Relaxed surfaces of MgTiO3 (R3c)

Miller indices refer to the conventional cell with roughly a = 5.0 Å, c = 13.7 Å. A slab's termination, or an adsorbate's site, needn't be the most stable one. Unless it was free, the lattice is the bulk crystal's, which may come from another functional.

A (10-14) slab (16 Mg, 48 O and 16 Ti atoms), relaxed in PBEsol with the first 36 atoms held:
80
Lattice="8.9887 0 0 3.2707 8.3726 0 0 0 25.4983" pbc="T T F"
O 1.078 1.816 10.744
O 5.149 2.437 10.744
O 7.208 6.002 10.744
O 11.279 6.623 10.744
Mg 0.005 0.003 11.131
Mg 3.069 2.096 11.131
Mg 6.134 4.189 11.131
Mg 9.199 6.282 11.131
Ti 5.785 0.882 11.513
Ti 8.85 2.975 11.513
Ti 2.926 5.068 11.513
Ti 5.991 7.161 11.513
O 3.761 0.288 11.8
O 7.561 1.305 11.8
O 9.891 4.475 11.8
O 4.702 5.491 11.8
O 3.146 3.349 12.749
O 7.329 3.805 12.749
O 9.276 7.535 12.749
O 4.47 7.991 12.749
O 5.367 1.676 13.443
O 9.437 2.296 13.443
O 2.508 5.862 13.443
O 6.578 6.482 13.443
Mg 7.358 1.956 13.831
Mg 10.423 4.049 13.831
Mg 4.499 6.142 13.831
Mg 7.564 8.235 13.831
Ti 1.085 0.741 14.212
Ti 4.15 2.834 14.212
Ti 7.215 4.927 14.212
Ti 10.28 7.021 14.212
O 8.05 0.148 14.499
O 2.861 1.165 14.499
O 5.191 4.334 14.499
O 8.991 5.351 14.499
O 3.598 3.586 7.406
O 7.698 4.065 7.366
O 5.74 1.689 8.028
O 6.866 6.804 8.02
O 9.86 2.567 8.054
O 3.037 6.229 8.06
Mg 1.967 4.301 8.229
Mg 7.668 2.296 8.289
Mg 4.968 6.269 8.542
Mg 4.576 0.076 8.578
Ti 7.568 5.192 8.628
Ti 4.61 2.995 8.654
O 9.507 5.757 8.85
O 8.467 0.447 8.945
Ti 1.368 1.209 8.989
Ti 10.839 7.121 8.975
O 3.197 1.403 9.085
O 5.676 4.541 9.106
O 4.936 7.656 10.036
O 7.927 3.47 10.058
O 2.989 3.984 10.076
O 9.188 8.101 10.054
O 7.482 3.24 15.415
O 2.509 3.627 15.422
O 4.625 7.432 15.374
O 8.748 7.818 15.408
O 4.751 2.227 16.105
O 0.77 1.496 16.221
O 10.877 6.363 16.187
Mg 2.804 1.852 16.428
O 6.656 5.604 16.521
Mg 5.369 4.034 16.55
Mg 8.68 6.001 16.664
Mg 11.902 8.024 16.704
Ti 8.449 2.6 16.776
Ti 2.223 4.704 16.874
Ti 5.638 7.197 16.926
Ti 5.433 0.433 16.974
O 3.467 0.258 17.29
O 7.275 1.29 17.327
O 9.425 4.125 17.393
O 3.718 4.347 17.663
O 4.287 7.291 17.97
O 8.986 7.448 17.988

A (11-20) slab (10 Mg, 30 O and 10 Ti atoms), relaxed in PBEsol:
50
Lattice="5.4221 0 0 0.6825 7.3914 0 0 0 26.8213" pbc="T T F"
O 1.327 1.108 7.434
O 3.672 5.523 7.586
O 5.003 3.327 7.757
Mg 3.003 3.684 8.346
Mg 3.324 7.346 8.33
Ti 5.381 1.6 8.358
Ti 5.212 5.171 8.463
O 5.427 7.083 8.786
O 3.28 1.852 9.198
O 1.524 4.623 9.318
O 0.625 1.872 10.047
O 4.266 4.624 9.984
O 2.697 7.015 10.242
Mg 5.416 0.005 10.819
Ti 2.515 1.6 10.843
Mg 0.39 3.682 10.908
Ti 2.728 5.302 10.909
O 2.375 3.311 11.537
O 0.905 5.572 11.759
O 3.914 0.901 11.857
O 1.184 0.918 12.429
O 3.602 5.556 12.526
O 5.071 3.307 12.763
Ti 5.19 1.572 13.38
Mg 3.07 3.695 13.421
Ti 5.531 5.268 13.441
Mg 3.411 7.39 13.401
O 5.413 7.003 14.058
O 3.261 1.86 14.295
O 1.525 4.614 14.392
O 4.255 4.596 14.964
O 0.564 1.877 15.062
O 2.716 7.007 15.284
Ti 2.387 1.607 15.912
Mg 0.731 7.378 15.913
Mg 5.757 3.7 16.003
Ti 2.856 5.295 15.979
O 2.355 3.32 16.579
O 3.925 0.929 16.837
O 0.966 5.568 16.775
O 1.182 0.927 17.503
O 3.621 5.547 17.623
O 5.086 3.387 18.035
Ti 4.871 1.475 18.359
Mg 2.983 3.65 18.491
Ti 5.722 5.296 18.463
Mg 3.344 7.379 18.475
O 5.345 7.023 19.065
O 3.331 1.827 19.235
O 1.668 4.804 19.387

A (10-14) slab (8 Mg, 24 O and 8 Ti atoms), relaxed in PBEsol with the first 16 atoms held:
40
Lattice="5.0694 0 0 0 7.4228 0 0 0 24.5487" pbc="T T F"
O 4.178 1.915 10.744
O 0.892 5.626 10.744
Mg 0 0.005 11.131
Mg 0 3.717 11.131
Ti 2.535 1.563 11.513
Ti 2.535 5.275 11.513
O 1.883 3.269 11.8
O 3.186 6.98 11.8
O 0.991 0.775 12.749
O 4.078 4.486 12.749
O 3.426 1.665 13.443
O 1.643 5.377 13.443
Mg 2.535 3.468 13.831
Mg 2.535 7.179 13.831
Ti 0 1.314 14.212
Ti 0 5.026 14.212
O 1.016 1.259 7.422
O 4.054 4.97 7.422
O 3.381 2.16 8.091
O 1.689 5.871 8.091
Mg 2.522 0.269 8.301
Mg 2.547 3.98 8.301
Ti 5.027 1.81 8.712
Ti 0.042 5.521 8.712
O 0.671 3.545 9.093
O 4.398 7.256 9.093
O 1.564 1.013 10.137
O 3.505 4.724 10.137
O 0.662 3.056 14.61
O 4.407 6.767 14.61
O 1.541 0.537 15.553
O 3.528 4.248 15.553
O 4.306 1.416 16.491
Mg 0.139 3.183 16.53
O 0.763 5.127 16.491
Mg 4.93 6.894 16.53
Ti 2.553 1.12 16.924
Ti 2.516 4.832 16.924
O 1.981 2.842 17.401
O 3.088 6.554 17.401

A (11-26) slab (14 Mg, 42 O and 14 Ti atoms), relaxed in PBEsol with the first 30 atoms held:
70
Lattice="7.4228 0 0 -3.4621 8.0691 0 0 0 27.0749" pbc="T T F"
O 0.305 1.874 11.178
Ti 2.311 2.584 11.23
Ti 6.023 2.584 11.23
O -1.939 6.917 11.245
O -1.049 4.39 11.405
O 1.772 4.008 12.278
Mg 0.753 0.323 12.438
Mg 4.465 0.323 12.438
O 0.554 6.394 12.438
O 2.662 1.293 12.505
O 5.484 2.14 12.941
O 4.266 5.166 12.874
Ti -1.151 5.876 12.926
Ti 2.561 5.876 12.926
O 2.912 7.682 13.101
O -1.69 7.3 13.974
O 0.554 1.617 14.134
Mg 1.003 3.615 14.134
Mg 4.714 3.615 14.134
O -0.8 4.585 14.201
O 4.266 0.389 14.57
Ti 2.561 1.099 14.622
Ti 6.272 1.099 14.622
O 2.022 5.431 14.637
O 2.912 2.904 14.797
O 5.733 2.522 15.67
O 4.515 4.909 15.83
Mg -2.46 6.907 15.83
Mg 1.252 6.907 15.83
O 3.161 7.877 15.897
O 0.108 4.105 7.154
O 3.809 3.529 7.597
Ti 1.953 4.309 7.829
Ti -1.646 4.092 7.85
O 2.234 6.004 7.954
O -1.962 5.504 8.863
O 6.088 2.723 8.971
O 4.031 7.9 8.953
Mg 4.117 2.006 9.059
Mg 0.45 1.772 9.157
O 2.365 1.137 9.428
O 1.487 3.674 9.461
O 0.309 6.811 9.535
Ti 2.378 7.262 9.489
Ti -1.418 7.316 9.578
O 5.237 0.76 10.38
O 4.008 3.139 10.684
O 2.715 6.036 10.723
Mg 4.499 5.087 10.816
Mg 0.734 5.154 10.786
O 2.093 0.708 16.283
O 0.792 3.634 16.341
Ti 2.804 4.311 16.416
O -0.517 6.172 16.428
Ti -0.957 4.411 16.459
O 2.216 5.784 17.327
Mg 1.261 2.098 17.645
O 3.197 3.108 17.626
Mg 5.025 2.155 17.7
O 4.612 0.053 17.782
O -2.561 7.074 17.782
O -1.617 4.066 18.088
Ti 3.134 7.72 18.09
Ti -0.724 7.772 18.176
O -0.554 1.406 18.25
O 2.229 1.07 19.044
Mg -2.394 5.649 19.101
Mg 1.332 5.976 19.099
O -0.518 6.377 19.403
O 3.113 6.624 19.604

A (11-23) slab (10 Mg, 30 O and 10 Ti atoms), relaxed in PBEsol with the first 20 atoms held:
50
Lattice="5.4221 0 0 2.3698 8.4546 0 0 0 26.405" pbc="T T F"
Ti 3.164 0.633 11.141
O 1.251 1.313 11.782
Mg 6.112 5.886 11.93
O 2.694 6.64 11.869
O 3.962 1.989 12.11
O 1.861 4.098 12.079
Ti 5.875 2.913 12.249
O 4.572 4.594 12.32
O 5.405 7.748 12.407
Mg 3.401 8.166 13.038
Ti 3.164 5.192 13.357
O 6.673 5.872 13.998
Mg 3.742 1.991 14.146
O 5.747 2.745 14.085
O 4.913 0.202 14.295
O 3.962 6.548 14.326
O 2.202 0.699 14.536
Ti 5.875 7.472 14.465
O 3.036 3.852 14.623
Mg 6.453 4.27 15.254
O 3.176 0.838 7.314
O 4.232 3.741 7.611
O 1.35 3.355 7.758
Ti 2.947 2.473 7.913
Mg 5.711 7.8 8.547
Ti 5.551 4.296 8.725
O 6.525 6.006 9.185
O 2.695 2.118 9.72
O 3.84 5.288 9.701
O 4.098 8.017 9.669
Mg 0.715 1.315 9.819
O 4.537 0.066 9.994
Ti 2.824 6.688 10.038
O 5.424 3.158 10.141
Mg 3.442 3.626 10.869
Ti 0.785 1.245 15.65
O 4.35 1.895 16.17
O 5.678 7.281 16.213
Mg 3.748 6.539 16.364
O 1.575 2.651 16.587
O 4.947 4.784 16.71
Ti 3.551 3.489 16.845
O 2.348 5.197 16.906
O 3.051 8.391 16.868
Mg 4.148 0.196 17.403
Ti 6.274 5.658 17.997
O 3.434 2.792 18.447
Mg 1.506 2.837 18.592
O 6.265 7.256 18.725
O 6.226 4.436 19.236
